Relaxed surfaces of VMn3Te4 (P63/mmc)

Miller indices refer to the conventional cell with roughly a = 8.3 Å, c = 6.5 Å. A slab's termination, or an adsorbate's site, needn't be the most stable one. Unless it was free, the lattice is the bulk crystal's, which may come from another functional.

A (20-21) slab (24 Mn, 32 Te and 8 V atoms, net moment 1.7 μB), relaxed in r2SCAN+rVV10 with the first 28 atoms held:
64
Lattice="8.2423 0 0 4.1212 14.7224 0 0 0 27.0459" pbc="T T F"
Te 4.121 3.069 11.702
Te 8.242 3.083 11.677
Te 6.207 10.424 11.715
Te 10.278 10.424 11.715
Mn 2.061 1.085 11.962
Mn 6.182 1.085 11.962
Mn 4.121 8.446 11.962
V 8.242 8.446 11.962
Te 2.036 6.469 12.21
Te 6.207 6.469 12.21
Te 4.121 13.823 12.222
Te 8.242 13.809 12.248
Mn 2.061 3.9 13.523
Mn 6.182 3.9 13.523
Mn 4.121 11.262 13.523
V 8.242 11.262 13.523
Te 2.086 1.332 14.836
Te 6.157 1.332 14.836
Te 4.121 8.7 14.824
Te 8.242 8.714 14.798
Mn 2.061 6.716 15.084
Mn 6.182 6.716 15.084
Mn 4.121 14.077 15.084
V 8.242 14.077 15.084
Te 8.242 4.731 15.344
Te 6.207 12.099 15.331
Te 10.278 12.099 15.331
Te 4.121 4.717 15.369
Te 2.049 1.222 8.414
Te 6.193 1.222 8.414
Te 4.121 12.229 8.417
Te 2.042 5.009 8.475
Te 6.2 5.009 8.475
Te 8.242 12.191 8.467
Mn 4.121 3.138 8.922
V 8.242 3.237 8.897
Te 4.121 8.351 9.025
Mn 6.191 10.153 8.985
Mn 10.294 10.153 8.985
Te 8.242 8.276 9.104
Mn 4.121 0.042 9.595
V 8.242 0.736 10.155
Mn 4.121 5.845 10.211
Mn 6.063 12.813 10.26
Mn 10.421 12.813 10.26
V 8.242 5.709 10.369
Mn 8.242 2.398 16.566
V 4.121 2.211 16.688
Mn 6.271 9.251 16.865
Mn 10.214 9.251 16.865
Mn 1.544 0.379 17.602
Mn 6.698 0.379 17.602
Te 8.242 14.268 17.924
V 4.121 4.829 18.037
Te 2.084 6.72 18.038
Te 6.158 6.72 18.038
Mn 8.242 4.935 18.088
Mn 6.052 11.933 18.101
Mn 10.433 11.933 18.101
Te 4.121 9.948 18.545
Te 2.017 2.935 18.578
Te 6.226 2.935 18.578
Te 8.242 10.33 18.665
Te 4.121 13.619 19.224

A (11-20) slab (18 Mn, 24 Te and 6 V atoms), relaxed in r2SCAN+rVV10:
48
Lattice="6.4381 0 0 0 14.2761 0 0 0 26.9235" pbc="T T F"
Te 1.405 0.92 7.1
Te 4.624 13.361 7.1
Te 1.779 5.222 8.823
Te 4.998 9.056 8.824
Mn 1.064 2.656 8.914
Mn 4.284 11.622 8.913
V 3.022 0.126 9.167
Te 4.728 2.479 9.226
Te 1.51 11.799 9.225
V 6.242 14.152 9.168
Mn 0.084 7.075 9.763
Mn 3.302 7.203 9.764
Mn 3.002 3.622 11.144
Mn 6.221 10.655 11.143
Te 1.499 1.147 11.313
Te 4.718 13.131 11.313
Mn 6.176 3.341 11.491
Te 4.868 5.852 11.532
Te 1.649 8.426 11.533
Mn 2.958 10.937 11.49
Mn 6.272 0.042 13.462
Te 4.568 2.302 13.462
Te 1.561 4.745 13.462
V 0.013 7.15 13.462
V 3.233 7.129 13.462
Te 4.78 9.533 13.462
Te 1.35 11.975 13.462
Mn 3.052 14.235 13.462
Mn 6.176 3.341 15.432
Te 4.868 5.852 15.391
Te 1.649 8.426 15.391
Mn 2.958 10.937 15.433
Te 1.499 1.147 15.61
Te 4.718 13.131 15.611
Mn 3.002 3.622 15.78
Mn 6.221 10.655 15.781
Mn 0.084 7.075 17.16
Mn 3.302 7.203 17.16
Te 4.728 2.479 17.698
Te 1.51 11.799 17.699
V 3.022 0.126 17.757
V 6.242 14.152 17.756
Mn 1.064 2.656 18.009
Mn 4.284 11.622 18.011
Te 1.779 5.222 18.1
Te 4.998 9.056 18.099
Te 1.405 0.92 19.823
Te 4.624 13.361 19.824

A (20-21) slab (24 Mn, 32 Te and 8 V atoms, net moment 3.8 μB), relaxed in r2SCAN+rVV10 with the first 32 atoms held:
64
Lattice="8.2423 0 0 4.1212 14.7224 0 0 0 25.7705" pbc="T T F"
Te 2.086 1.332 10.439
Te 6.157 1.332 10.439
Te 4.121 8.7 10.427
Te 8.242 8.714 10.401
Mn 2.061 6.716 10.687
Mn 6.182 6.716 10.687
Mn 4.121 14.077 10.687
V 8.242 14.077 10.687
Te 8.242 4.731 10.947
Te 6.207 12.099 10.934
Te 10.278 12.099 10.934
Te 4.121 4.717 10.972
V 4.121 2.17 12.248
Mn 8.242 2.17 12.248
Mn 6.182 9.531 12.248
Mn 10.303 9.531 12.248
Te 4.121 14.331 13.548
Te 8.242 14.345 13.523
Te 2.086 6.963 13.561
Te 6.157 6.963 13.561
V 4.121 4.985 13.808
Mn 8.242 4.985 13.808
Mn 6.182 12.346 13.808
Mn 10.303 12.346 13.808
Te 2.086 3.008 14.056
Te 6.157 3.008 14.056
Te 4.121 10.348 14.094
Te 8.242 10.362 14.068
Mn 2.061 0.439 15.369
Mn 6.182 0.439 15.369
V 4.121 7.801 15.369
Mn 8.242 7.801 15.369
Te 4.121 2.782 7.121
Te 8.242 2.875 7.149
Te 6.211 10.278 7.215
Te 10.273 10.278 7.215
Mn 2.06 0.993 7.706
Mn 6.183 0.993 7.706
Mn 4.121 8.36 7.71
Te 2.039 6.495 7.802
Te 6.203 6.495 7.802
V 8.242 8.424 7.751
Te 4.121 13.883 7.777
Te 8.242 13.831 7.867
Mn 2.072 3.886 8.891
Mn 6.17 3.886 8.891
Mn 4.121 11.252 8.864
V 8.242 11.212 9.096
Te 4.121 5.122 16.653
Te 8.242 5.111 16.749
Te 6.221 12.566 16.657
Te 10.264 12.566 16.657
Mn 2.026 3.039 16.804
Mn 6.217 3.039 16.804
Mn 8.242 10.596 16.792
V 4.121 10.692 16.856
Te 4.121 1.317 17.418
Te 6.135 8.856 17.425
Te 10.35 8.856 17.425
Te 8.242 1.244 17.456
Mn 2.081 6.31 17.775
Mn 6.162 6.31 17.775
V 4.121 13.241 18.18
Mn 8.242 13.436 18.375

A (21-31) slab (30 Mn, 40 Te and 10 V atoms), relaxed in r2SCAN+rVV10 with the first 32 atoms held:
80
Lattice="10.4587 0 0 4.6784 14.5549 0 0 0 28.2456" pbc="T T F"
Te 14.484 12.702 12.044
Te 12.165 5.39 12.074
Mn 3.963 0.921 12.257
V 9.192 0.921 12.257
Mn 6.302 8.198 12.257
Mn 11.532 8.198 12.257
Te 10.899 11.007 12.439
Te 8.579 3.695 12.469
Te 6.597 0.331 13.273
Te 8.917 7.615 13.293
Mn 5.945 3.132 13.501
V 11.174 3.132 13.501
Mn 8.284 10.409 13.501
Mn 13.513 10.409 13.501
Te 5.292 5.932 13.728
Te 7.651 13.204 13.708
Te 3.31 2.569 14.532
Te 5.669 9.812 14.563
V 2.697 5.343 14.745
Mn 7.926 5.343 14.745
Mn 5.036 12.62 14.745
Mn 10.265 12.62 14.745
Te 10.183 0.874 14.927
Te 12.542 8.117 14.957
Te 10.561 4.753 15.762
Te 12.88 12.037 15.782
Mn 2.339 0.276 15.989
Mn 7.569 0.276 15.989
V 4.678 7.554 15.989
Mn 9.908 7.554 15.989
Te 6.935 3.07 16.196
Te 9.255 10.354 16.216
Te 5.957 13.775 8.045
Te 10.669 4.199 8.3
Te 12.488 11.546 8.688
Mn 10.638 1.578 8.878
Mn 14.116 13.559 9.154
Te 10.901 8.253 9.413
Te 8.025 1.158 9.59
Te 6.951 6.494 9.708
Mn 4.439 10.857 9.944
V 9.995 11.078 9.881
Te 9.377 13.84 9.895
Mn 2.201 3.666 10.028
Mn 7.448 3.833 9.995
Mn 9.82 5.667 10.445
Te 7.216 10.546 10.526
Te 4.828 3.196 10.602
V 8.696 8.339 10.685
Mn 6.813 13.334 10.683
V 11.829 13.271 11.029
Mn 4.508 5.911 11.126
Te 3.744 8.593 11.212
Te 1.336 1.456 11.375
Te 7.239 6.954 16.944
Te 9.623 14.294 17.032
Mn 12.207 9.692 17.213
Mn 4.348 2.593 17.306
V 6.681 9.742 17.286
Te 6.049 12.495 17.408
Mn 9.353 2.561 17.511
Te 3.72 5.319 17.52
Te 1.622 2.035 18.219
Mn 11.429 4.811 18.332
Mn 6.442 4.606 18.431
Te 4.144 9.238 18.368
Mn 13.769 11.934 18.374
V 8.616 12.124 18.523
Te 11.235 7.485 18.78
Te 8.597 0.171 18.92
Mn 9.79 9.597 18.881
Mn 8.593 7.031 19.332
Mn 5.545 14.225 19.413
V 10.509 14.249 19.618
Te 8.983 4.341 19.726
Te 11.288 11.589 19.741
Te 7.475 9.497 20
Te 5.504 2.506 20.068
Mn 3.138 1.515 20.335
Te 7.814 13.508 20.866

A (30-31) slab (30 Mn, 40 Te and 10 V atoms), relaxed in r2SCAN+rVV10 with the first 33 atoms held:
80
Lattice="8.2423 0 0 4.1212 20.5911 0 0 0 26.835" pbc="T T F"
Te 4.121 3.704 11.186
Mn 2.061 1.782 11.744
Mn 6.182 1.782 11.744
Mn 4.121 12.078 11.744
V 8.242 12.078 11.744
Te 6.207 17.014 12.315
Te 10.278 17.014 12.315
Te 8.242 20.441 12.329
Te 4.121 20.451 12.302
Mn 2.061 4.802 12.86
Mn 6.182 4.802 12.86
Mn 4.121 15.097 12.86
V 8.242 15.097 12.86
Te 4.121 9.743 13.417
Te 8.242 9.753 13.39
Te 6.207 13.18 13.404
Te 10.278 13.18 13.404
Mn 2.061 7.821 13.975
Mn 6.182 7.821 13.975
Mn 4.121 18.117 13.975
V 8.242 18.117 13.975
Te 2.086 2.462 14.547
Te 6.157 2.462 14.547
Te 8.242 5.899 14.533
Te 4.121 5.889 14.56
V 4.121 0.545 15.091
Mn 8.242 0.545 15.091
Mn 6.182 10.841 15.091
Mn 10.303 10.841 15.091
Te 4.121 15.782 15.649
Te 8.242 15.792 15.622
Te 6.207 19.219 15.636
Te 10.278 19.219 15.636
Te 2.027 5.188 7.728
Te 6.209 5.156 7.736
Te 2.244 1.382 8.27
Mn 4.182 3.349 8.434
V 8.241 3.286 8.364
Te 8.393 18.109 8.597
Te 6.079 1.28 8.735
Te 4.284 18.714 8.878
Mn 10.262 13.315 9.283
V 8.262 5.831 9.525
Mn 4.082 5.964 9.502
Mn 6.143 16.77 9.617
Mn 10.104 16.28 9.744
V 0.21 0.928 9.864
Te 10.26 10.786 9.933
Te 4.165 14.662 9.894
Te 6.159 10.972 10.012
Mn 6.659 19.691 10.038
Te 8.031 14.409 10.053
Mn 10.238 19.342 10.377
V 8.148 9.162 10.747
Mn 4.238 9.142 10.754
Te 8.282 3.584 11.113
Te 6.233 7.109 11.109
Te 2.005 7.19 11.106
Mn 6.067 13.777 16.052
Mn 10.44 13.77 16.065
V 4.002 3.667 16.285
Mn 8.57 3.651 16.42
Te 6.099 8.42 16.848
Te 2.203 8.467 16.829
Te 4.138 11.965 16.856
Te 8.253 12.18 16.912
V 4.124 6.447 17.214
Mn 8.303 6.539 17.188
Mn 6.25 2.168 17.307
Mn 6.222 17.001 17.308
Mn 10.284 17.041 17.324
Mn 8.262 9.649 17.581
Te 3.966 1.165 17.916
Te 6.181 4.749 18.029
Te 8.418 1.103 18.102
Te 2.105 4.802 18.126
Mn 10.327 19.817 18.34
Mn 6.183 19.623 18.361
Te 4.121 17.814 19.053
Te 8.279 17.921 19.093
